Relaxed structures: Pnnm RuP2(001) on Cmcm Ta3N5(001)

2 cells of RuP2(001) on 3 of Ta3N5(001), with [1-10] along [310]; the film is strained by +0.3% and −1.4% in the plane and +0.3% along its normal. The learned potential PET-MAD placed the film on the substrate, for up to three pairs of terminations. DFT then relaxed up to 6 Å on each side of the interface, with the rest of the substrate held and the rest of the film rigid, and the same atoms of each slab alone.

The interface (75 N, 64 P, 32 Ru and 45 Ta atoms), relaxed in r2SCAN+rVV10:
216
Lattice="5.811 5.1202 0 -5.811 5.1202 0 0 0 60.48" pbc="T T F"
N -1.94 2.02 6.578
N 1.934 2.02 6.578
N -0.003 7.14 6.578
Ta -0.003 1.461 6.844
Ta -1.94 6.581 6.844
Ta 1.934 6.581 6.844
N -1.939 4.817 7.301
N 1.935 4.817 7.301
N -0.002 9.937 7.301
Ta -1.938 3.241 8.404
Ta 1.936 3.241 8.404
Ta -0.001 8.361 8.404
N -0.001 2.507 8.513
N -1.938 7.627 8.513
N 1.936 7.627 8.513
N -1.935 4.658 9.912
N 1.939 4.658 9.912
N 0.002 9.778 9.912
N -1.938 1.987 10.315
N 1.937 1.987 10.315
N -0.001 7.107 10.315
Ta 0.002 1.381 10.513
Ta -1.935 6.501 10.513
Ta 1.939 6.501 10.513
Ta -1.937 3.752 11.725
Ta 1.937 3.752 11.725
Ta 0 8.872 11.725
N 0 3.158 11.865
N -1.937 8.278 11.865
N 1.937 8.278 11.865
N 0 0.482 12.333
N -1.937 5.602 12.333
N 1.937 5.602 12.333
Ta 0 2.016 13.677
N -1.937 2.694 13.677
N 1.937 2.694 13.677
Ta -1.937 7.136 13.677
Ta 1.937 7.136 13.677
N 0 7.814 13.677
N 0 0.482 15.021
N -1.937 5.602 15.021
N 1.937 5.602 15.021
N 0 3.158 15.488
N -1.937 8.278 15.488
N 1.937 8.278 15.488
Ta -1.937 3.752 15.628
Ta 1.937 3.752 15.628
Ta 0 8.872 15.628
Ta 0 1.369 16.861
Ta -1.937 6.489 16.861
Ta 1.937 6.489 16.861
N -1.937 1.963 17.001
N 1.937 1.963 17.001
N 0 7.083 17.001
N -1.937 4.639 17.469
N 1.937 4.639 17.469
N 0 9.759 17.469
N 0 2.426 18.813
Ta -1.937 3.104 18.813
Ta 1.937 3.104 18.813
N -1.937 7.547 18.813
N 1.937 7.547 18.813
Ta 0 8.224 18.813
N -1.937 4.639 20.157
N 1.937 4.639 20.157
N 0 9.759 20.157
N -1.937 1.963 20.624
N 1.937 1.963 20.624
N 0 7.083 20.624
Ta 0 1.369 20.764
Ta -1.937 6.489 20.764
Ta 1.937 6.489 20.764
Ta -1.937 3.752 21.997
Ta 1.937 3.752 21.997
Ta 0 8.872 21.997
N 0 3.158 22.137
N -1.937 8.278 22.137
N 1.937 8.278 22.137
N 0 0.482 22.605
N -1.937 5.602 22.605
N 1.937 5.602 22.605
Ta 0 2.016 23.949
N -1.937 2.694 23.949
N 1.937 2.694 23.949
Ta -1.937 7.136 23.949
Ta 1.937 7.136 23.949
N 0 7.814 23.949
N 0 0.482 25.293
N -1.937 5.602 25.293
N 1.937 5.602 25.293
N 0 3.158 25.76
N -1.937 8.278 25.76
N 1.937 8.278 25.76
Ta -1.937 3.752 25.9
Ta 1.937 3.752 25.9
Ta 0 8.872 25.9
Ta -0.008 1.379 27.11
Ta -1.942 6.518 27.121
Ta 1.944 6.488 27.1
N -1.926 2.003 27.276
N 1.928 1.965 27.287
N 0.015 7.082 27.281
N 1.93 4.644 27.744
N -0.105 9.773 27.708
N -1.95 4.674 27.793
N 1.989 7.486 29.04
N -0.017 2.316 29.141
Ta -1.858 3.156 29.127
N -1.934 7.679 29.063
Ta 0.1 8.322 29.1
Ta 1.864 3.154 29.154
N -5.117 4.647 30.258
N 1.714 4.581 30.501
N -1.572 4.612 30.572
Ta 1.879 6.446 30.737
Ta -1.902 6.571 30.726
N -1.958 1.948 30.896
N 1.923 1.915 30.929
N 0.047 7.197 30.907
Ta 0.054 1.149 30.975
P -1.018 4.384 32.206
Ru 1.278 3.587 32.364
Ru 1.084 8.642 32.381
P -2.423 2.663 32.451
P 4.827 4.571 32.542
P -2.331 8.052 32.605
P -3.864 5.262 33.742
P 0.503 1.893 33.82
P 1.924 5.344 33.819
Ru -1.683 6.114 33.835
P 0.462 7.009 33.88
Ru 4.125 6.221 34.003
Ru 1.219 3.607 35.288
P -0.955 4.444 35.298
P 4.853 4.447 35.315
P -2.421 7.87 35.281
Ru 1.213 8.741 35.295
P -2.424 2.809 35.357
P -3.869 5.337 36.746
Ru -1.69 6.173 36.743
P 0.482 1.893 36.764
P 1.946 5.323 36.756
Ru 4.118 6.17 36.784
P 0.484 7.008 36.751
P -2.413 2.772 38.198
Ru 1.213 3.61 38.2
P -0.966 4.45 38.198
P 4.845 4.45 38.198
P -2.413 7.892 38.198
Ru 1.213 8.73 38.2
P 0.495 1.881 39.646
P -3.871 5.338 39.648
P 1.94 5.337 39.648
Ru -1.688 6.169 39.648
Ru 4.123 6.169 39.648
P 0.495 7.001 39.646
P -2.413 2.772 41.097
Ru 1.213 3.61 41.098
P -0.966 4.45 41.096
P 4.845 4.45 41.096
P -2.413 7.892 41.097
Ru 1.213 8.73 41.098
P 0.495 1.881 42.545
P -3.871 5.338 42.546
P 1.94 5.337 42.546
Ru -1.688 6.169 42.547
Ru 4.123 6.169 42.547
P 0.495 7.001 42.545
P -2.413 2.772 43.995
Ru 1.213 3.61 43.997
P -0.966 4.45 43.995
P 4.845 4.45 43.995
P -2.413 7.892 43.995
Ru 1.213 8.73 43.997
P 0.495 1.881 45.444
P -3.871 5.338 45.445
P 1.94 5.337 45.445
Ru -1.688 6.169 45.445
Ru 4.123 6.169 45.445
P 0.495 7.001 45.444
P -2.413 2.772 46.894
Ru 1.213 3.61 46.895
P -0.966 4.45 46.894
P 4.845 4.45 46.894
P -2.413 7.892 46.894
Ru 1.213 8.73 46.895
P 0.495 1.881 48.342
P -3.871 5.338 48.343
P 1.94 5.337 48.343
Ru -1.688 6.169 48.344
Ru 4.123 6.169 48.344
P 0.495 7.001 48.342
P -2.411 2.774 49.78
Ru 1.216 3.609 49.789
P -0.968 4.444 49.78
P 4.843 4.444 49.78
P -2.411 7.894 49.78
Ru 1.216 8.729 49.789
P 0.486 1.876 51.215
P -3.861 5.341 51.216
P 1.95 5.341 51.216
Ru -1.688 6.167 51.2
Ru 4.123 6.167 51.2
P 0.486 6.997 51.215
Ru 1.216 3.606 52.615
Ru 1.216 8.726 52.615
P -2.411 2.772 52.684
P -0.963 4.447 52.683
P 4.848 4.447 52.683
P -2.411 7.892 52.684
P 0.48 1.838 53.975
P -3.854 5.379 53.974
P 1.957 5.379 53.974
Ru -1.688 6.169 53.952
Ru 4.122 6.169 53.952
P 0.48 6.959 53.975

The strained slab of Pnnm RuP2(001) alone (64 P and 32 Ru atoms), relaxed in r2SCAN+rVV10:
96
Lattice="5.811 5.1202 0 -5.811 5.1202 0 0 0 34.56" pbc="T T F"
P -2.405 2.837 6.468
Ru 1.257 3.625 6.504
P -0.891 4.412 6.468
P 4.92 4.412 6.468
P -2.406 7.958 6.468
Ru 1.258 8.746 6.504
P 0.524 1.936 7.841
P -3.819 5.314 7.841
P 1.991 5.313 7.841
P 0.525 7.057 7.841
Ru -1.647 6.185 7.862
Ru 4.163 6.185 7.862
P -2.376 2.785 9.319
Ru 1.258 3.625 9.341
P -0.919 4.466 9.32
P 4.892 4.466 9.32
P -2.376 7.905 9.319
Ru 1.258 8.746 9.341
P 0.524 1.902 10.773
P -3.819 5.348 10.773
P 1.992 5.348 10.772
Ru -1.647 6.186 10.765
Ru 4.163 6.186 10.765
P 0.524 7.023 10.772
P -2.37 2.787 12.213
Ru 1.257 3.625 12.215
P -0.923 4.465 12.213
P 4.888 4.465 12.213
P -2.37 7.907 12.213
Ru 1.257 8.745 12.215
P 0.538 1.896 13.661
P -3.828 5.352 13.663
P 1.983 5.352 13.663
Ru -1.644 6.184 13.663
Ru 4.167 6.184 13.663
P 0.538 7.016 13.661
P -2.37 2.787 15.112
Ru 1.257 3.625 15.113
P -0.923 4.465 15.111
P 4.888 4.465 15.111
P -2.37 7.907 15.112
Ru 1.257 8.745 15.113
P 0.538 1.896 16.56
P -3.828 5.352 16.561
P 1.983 5.352 16.561
Ru -1.644 6.184 16.562
Ru 4.167 6.184 16.562
P 0.538 7.016 16.56
P -2.37 2.787 18.01
Ru 1.257 3.625 18.012
P -0.923 4.465 18.01
P 4.888 4.465 18.01
P -2.37 7.907 18.01
Ru 1.257 8.745 18.012
P 0.538 1.896 19.459
P -3.828 5.352 19.46
P 1.983 5.352 19.46
Ru -1.644 6.184 19.46
Ru 4.167 6.184 19.46
P 0.538 7.016 19.459
P -2.37 2.787 20.909
Ru 1.257 3.625 20.91
P -0.923 4.465 20.909
P 4.888 4.465 20.909
P -2.37 7.907 20.909
Ru 1.257 8.745 20.91
P 0.538 1.896 22.357
P -3.828 5.352 22.358
P 1.983 5.352 22.358
Ru -1.644 6.184 22.359
Ru 4.167 6.184 22.359
P 0.538 7.016 22.357
P -2.368 2.789 23.795
Ru 1.259 3.624 23.804
P -0.925 4.459 23.795
P 4.886 4.459 23.795
P -2.368 7.909 23.795
Ru 1.259 8.744 23.804
P 0.529 1.891 25.23
P -3.818 5.355 25.231
P 1.993 5.355 25.231
Ru -1.645 6.182 25.215
Ru 4.166 6.182 25.215
P 0.529 7.011 25.23
Ru 1.259 3.621 26.63
Ru 1.259 8.741 26.63
P -2.368 2.787 26.699
P -0.92 4.462 26.698
P 4.891 4.462 26.698
P -2.368 7.907 26.699
P 0.523 1.853 27.99
P -3.811 5.394 27.989
P 2 5.394 27.989
Ru -1.645 6.184 27.967
Ru 4.166 6.184 27.967
P 0.523 6.973 27.99
